Relaxed structures: F-43m BN(100) on Fd-3m Ge(100)

10 cells of BN(100) on 4 of Ge(100), with [02-1] along [011]; the film is strained by −0.9% and −0.9% in the plane and +0.5% along its normal. The learned potential PET-MAD placed the film on the substrate, for up to three pairs of terminations. DFT then relaxed up to 6 Å on each side of the interface, with the rest of the substrate held and the rest of the film rigid, and the same atoms of each slab alone.

The interface (80 B, 64 Ge, 8 H and 80 N atoms), relaxed in r2SCAN+rVV10:
232
Lattice="8.0016 0 0 0 8.0016 0 0 0 50.4" pbc="T T F"
H 1.194 2.016 6.665
H 2.812 2.007 6.67
H 5.195 2.016 6.665
H 6.813 2.007 6.67
H 1.194 6.016 6.665
H 2.812 6.008 6.67
H 5.195 6.016 6.665
H 6.813 6.008 6.67
Ge 0.005 2.009 7.609
Ge 4.006 2.009 7.609
Ge 0.005 6.01 7.609
Ge 4.006 6.01 7.609
Ge 0.003 0.008 8.987
Ge 4.004 0.008 8.987
Ge 0.003 4.009 8.987
Ge 4.004 4.009 8.987
Ge 2.004 0.005 10.396
Ge 6.004 0.005 10.396
Ge 2.004 4.005 10.396
Ge 6.004 4.005 10.396
Ge 2.001 2.005 11.817
Ge 6.002 2.005 11.817
Ge 2.001 6.005 11.817
Ge 6.002 6.005 11.817
Ge 0 2 13.233
Ge 4.001 2 13.233
Ge 0 6.001 13.233
Ge 4.001 6.001 13.233
Ge 0 0 14.648
Ge 4.001 0 14.648
Ge 0 4.001 14.648
Ge 4.001 4.001 14.648
Ge 2 0 16.062
Ge 6.001 0 16.062
Ge 2 4.001 16.062
Ge 6.001 4.001 16.062
Ge 2 2 17.477
Ge 6.001 2 17.477
Ge 2 6.001 17.477
Ge 6.001 6.001 17.477
Ge 0 2 18.892
Ge 4.001 2 18.892
Ge 0 6.001 18.892
Ge 4.001 6.001 18.892
Ge 0 0 20.306
Ge 4.001 0 20.306
Ge 0 4.001 20.306
Ge 4.001 4.001 20.306
Ge 2 0 21.72
Ge 6.001 0 21.72
Ge 2 4.001 21.72
Ge 6.001 4.001 21.72
Ge 2 2 23.135
Ge 6.001 2 23.135
Ge 2 6.001 23.135
Ge 6.001 6.001 23.135
Ge 0 2 24.418
Ge 4 2 24.61
Ge 0 6 24.557
Ge 4.001 6 24.673
Ge 7.826 0.105 25.86
Ge 0.173 3.894 25.861
Ge 4.109 0.056 26.14
Ge 3.891 3.944 26.142
Ge 1.853 0.124 27.124
Ge 6.146 3.874 27.125
Ge 6.16 0.138 27.685
Ge 1.839 3.861 27.685
Ge 6.751 5.883 28.272
Ge 1.247 6.118 28.272
Ge 2.13 1.325 29.233
Ge 5.865 2.672 29.235
B 3.998 1.998 29.849
B 7.028 0.328 29.974
B 0.966 3.669 29.974
B 5.775 5.417 30.013
B 2.222 6.586 30.013
N 6.784 1.588 30.614
N 1.209 2.408 30.612
N 5.933 4.09 30.641
N 2.063 7.912 30.642
N 0.44 4.714 30.7
N 7.553 7.285 30.701
N 4.376 0.877 30.803
N 3.621 3.119 30.804
N 2.821 5.586 30.786
N 5.175 6.418 30.782
B 3.221 0.362 31.61
B 5.561 1.196 31.637
B 7.997 2 31.556
B 2.433 2.803 31.636
B 4.776 3.637 31.611
B 7.221 4.399 31.564
B 1.612 5.171 31.614
B 3.999 6.001 31.629
B 6.382 6.828 31.614
B 0.774 7.6 31.564
N 5.996 0.013 32.54
N 0.402 0.812 32.481
N 2.775 1.581 32.532
N 5.222 2.419 32.533
N 7.593 3.188 32.484
N 2.003 3.986 32.541
N 4.4 4.803 32.547
N 6.811 5.598 32.504
N 1.184 6.4 32.504
N 3.599 7.199 32.547
B 7.199 0.404 33.422
B 1.593 1.199 33.422
B 3.998 2 33.426
B 6.403 2.8 33.424
B 0.799 3.596 33.422
B 3.205 4.4 33.436
B 5.605 5.198 33.424
B 7.998 6 33.416
B 2.392 6.803 33.422
B 4.794 7.601 33.436
N 1.998 -0.001 34.33
N 4.399 0.8 34.33
N 6.8 1.6 34.33
N 1.198 2.4 34.33
N 3.599 3.2 34.33
N 5.999 4 34.33
N 0.398 4.8 34.33
N 2.799 5.601 34.33
N 5.199 6.401 34.33
N 7.6 7.201 34.33
B 3.199 0.4 35.237
B 5.599 1.2 35.237
B 8 2 35.237
B 2.399 2.8 35.237
B 4.799 3.6 35.237
B 7.2 4.4 35.237
B 1.598 5.2 35.237
B 3.999 6.001 35.237
B 6.399 6.801 35.237
B 0.798 7.601 35.237
N 5.999 -0.001 36.144
N 0.398 0.8 36.144
N 2.799 1.6 36.144
N 5.199 2.4 36.144
N 7.6 3.2 36.144
N 1.998 4 36.144
N 4.399 4.8 36.144
N 6.8 5.601 36.144
N 1.198 6.401 36.144
N 3.599 7.201 36.144
B 7.2 0.4 37.051
B 1.598 1.2 37.051
B 3.999 2 37.051
B 6.399 2.8 37.051
B 0.798 3.6 37.051
B 3.199 4.4 37.051
B 5.599 5.2 37.051
B 8 6.001 37.051
B 2.399 6.801 37.051
B 4.799 7.601 37.051
N 1.998 -0.001 37.958
N 4.399 0.8 37.958
N 6.8 1.6 37.958
N 1.198 2.4 37.958
N 3.599 3.2 37.958
N 5.999 4 37.958
N 0.398 4.8 37.958
N 2.799 5.601 37.958
N 5.199 6.401 37.958
N 7.6 7.201 37.958
B 3.199 0.4 38.864
B 5.599 1.2 38.864
B 8 2 38.864
B 2.399 2.8 38.864
B 4.799 3.6 38.864
B 7.2 4.4 38.864
B 1.598 5.2 38.864
B 3.999 6.001 38.864
B 6.399 6.801 38.864
B 0.798 7.601 38.864
N 5.999 -0.001 39.771
N 0.398 0.8 39.771
N 2.799 1.6 39.771
N 5.199 2.4 39.771
N 7.6 3.2 39.771
N 1.998 4 39.771
N 4.399 4.8 39.771
N 6.8 5.601 39.771
N 1.198 6.401 39.771
N 3.599 7.201 39.771
B 7.2 0.4 40.664
B 1.598 1.2 40.665
B 4 2.001 40.664
B 6.399 2.801 40.665
B 0.799 3.601 40.664
B 3.199 4.401 40.665
B 5.6 5.201 40.664
B 8 6.001 40.665
B 2.399 6.802 40.664
B 4.799 7.602 40.665
N 4.395 0.811 41.575
N 6.804 1.589 41.576
N 1.194 2.411 41.575
N 3.603 3.189 41.576
N 5.995 4.011 41.575
N 0.402 4.79 41.576
N 2.795 5.612 41.575
N 5.203 6.39 41.576
N 7.596 7.212 41.575
N 2.003 7.99 41.576
B 3.2 0.401 42.486
B 5.599 1.2 42.486
B -0.001 2.001 42.486
B 2.399 2.8 42.486
B 4.8 3.602 42.486
B 7.2 4.4 42.486
B 1.6 5.202 42.486
B 3.999 6.001 42.486
B 6.401 6.802 42.486
B 0.798 7.601 42.486
N 0.4 0.8 43.398
N 2.799 1.599 43.397
N 5.201 2.401 43.398
N 7.6 3.199 43.397
N 2 4.001 43.398
N 4.399 4.8 43.397
N 6.801 5.601 43.398
N 1.199 6.4 43.397
N 3.6 7.202 43.398
N 6 8 43.397
B 1.601 1.198 43.785
B 6.402 2.798 43.785
B 3.201 4.398 43.785
B 0 5.998 43.785
B 4.801 7.599 43.785

The strained slab of F-43m BN(100) alone (80 B and 80 N atoms), relaxed in r2SCAN+rVV10:
160
Lattice="8.0016 0 0 0 8.0016 0 0 0 26.88" pbc="T T F"
B 7.195 0.397 6.677
B 3.994 1.997 6.677
B 0.794 3.596 6.679
B 5.596 5.197 6.677
B 2.395 6.796 6.68
N 4.392 0.804 7.086
N 6.796 1.59 7.086
N 1.192 2.401 7.086
N 3.596 3.19 7.087
N 5.995 4.004 7.086
N 0.396 4.792 7.083
N 2.793 5.6 7.086
N 5.198 6.391 7.086
N 7.592 7.205 7.088
N 1.997 7.991 7.087
B 3.195 0.395 7.997
B 5.594 1.197 7.997
B 7.995 1.995 7.995
B 2.393 2.796 7.996
B 4.796 3.597 7.995
B 7.197 4.398 7.995
B 1.593 5.197 7.994
B 3.995 5.995 7.995
B 6.395 6.796 7.998
B 0.794 7.599 7.997
N 0.406 0.801 8.914
N 2.782 1.591 8.912
N 5.205 2.401 8.913
N 7.585 3.193 8.91
N 2.004 4.001 8.91
N 4.384 4.792 8.912
N 6.807 5.599 8.913
N 1.183 6.393 8.911
N 3.608 7.199 8.912
N 5.983 7.994 8.913
B 7.195 0.396 9.817
B 1.595 1.196 9.82
B 3.993 1.996 9.816
B 6.397 2.797 9.818
B 0.794 3.596 9.816
B 3.193 4.396 9.817
B 5.595 5.197 9.817
B 7.997 5.997 9.819
B 2.395 6.798 9.816
B 4.795 7.597 9.82
N 4.395 0.796 10.722
N 6.795 1.596 10.722
N 1.194 2.396 10.722
N 3.595 3.196 10.722
N 5.995 3.997 10.722
N 0.394 4.797 10.722
N 2.795 5.597 10.722
N 5.195 6.397 10.722
N 7.596 7.197 10.722
N 1.994 7.997 10.722
B 3.195 0.396 11.629
B 5.595 1.196 11.629
B 7.996 1.996 11.629
B 2.395 2.796 11.629
B 4.795 3.597 11.629
B 7.196 4.397 11.629
B 1.594 5.197 11.629
B 3.995 5.997 11.629
B 6.395 6.797 11.629
B 0.794 7.597 11.629
N 0.394 0.796 12.536
N 2.795 1.596 12.536
N 5.195 2.396 12.536
N 7.596 3.196 12.536
N 1.994 3.997 12.536
N 4.395 4.797 12.536
N 6.795 5.597 12.536
N 1.194 6.397 12.536
N 3.595 7.197 12.536
N 5.995 7.997 12.536
B 7.196 0.396 13.443
B 1.594 1.196 13.443
B 3.995 1.996 13.443
B 6.395 2.796 13.443
B 0.794 3.597 13.443
B 3.195 4.397 13.443
B 5.595 5.197 13.443
B 7.996 5.997 13.443
B 2.395 6.797 13.443
B 4.795 7.597 13.443
N 4.395 0.796 14.349
N 6.795 1.596 14.349
N 1.194 2.396 14.349
N 3.595 3.196 14.349
N 5.995 3.997 14.349
N 0.394 4.797 14.349
N 2.795 5.597 14.349
N 5.195 6.397 14.349
N 7.596 7.197 14.349
N 1.994 7.997 14.349
B 3.195 0.396 15.256
B 5.595 1.196 15.256
B 7.996 1.996 15.256
B 2.395 2.796 15.256
B 4.795 3.597 15.256
B 7.196 4.397 15.256
B 1.594 5.197 15.256
B 3.995 5.997 15.256
B 6.395 6.797 15.256
B 0.794 7.597 15.256
N 0.394 0.796 16.163
N 2.795 1.596 16.163
N 5.195 2.396 16.163
N 7.596 3.196 16.163
N 1.994 3.997 16.163
N 4.395 4.797 16.163
N 6.795 5.597 16.163
N 1.194 6.397 16.163
N 3.595 7.197 16.163
N 5.995 7.997 16.163
B 7.196 0.397 17.056
B 1.594 1.197 17.057
B 3.996 1.997 17.056
B 6.395 2.797 17.057
B 0.795 3.597 17.056
B 3.195 4.397 17.057
B 5.596 5.198 17.056
B 7.996 5.998 17.057
B 2.395 6.798 17.056
B 4.795 7.598 17.057
N 4.391 0.807 17.967
N 6.8 1.585 17.967
N 1.19 2.408 17.967
N 3.599 3.186 17.967
N 5.991 4.008 17.967
N 0.398 4.786 17.967
N 2.791 5.608 17.967
N 5.199 6.386 17.967
N 7.592 7.209 17.967
N 1.999 7.987 17.967
B 3.196 0.397 18.878
B 5.595 1.196 18.878
B 7.997 1.998 18.878
B 2.395 2.796 18.878
B 4.796 3.598 18.878
B 7.196 4.397 18.878
B 1.596 5.198 18.878
B 3.995 5.997 18.878
B 6.397 6.798 18.878
B 0.794 7.597 18.878
N 0.396 0.797 19.79
N 2.795 1.595 19.788
N 5.197 2.397 19.79
N 7.596 3.196 19.788
N 1.996 3.998 19.79
N 4.395 4.796 19.788
N 6.797 5.598 19.79
N 1.195 6.396 19.788
N 3.596 7.198 19.79
N 5.996 7.997 19.788
B 1.597 1.194 20.177
B 6.397 2.794 20.177
B 3.197 4.395 20.177
B 7.998 5.995 20.177
B 4.797 7.595 20.177
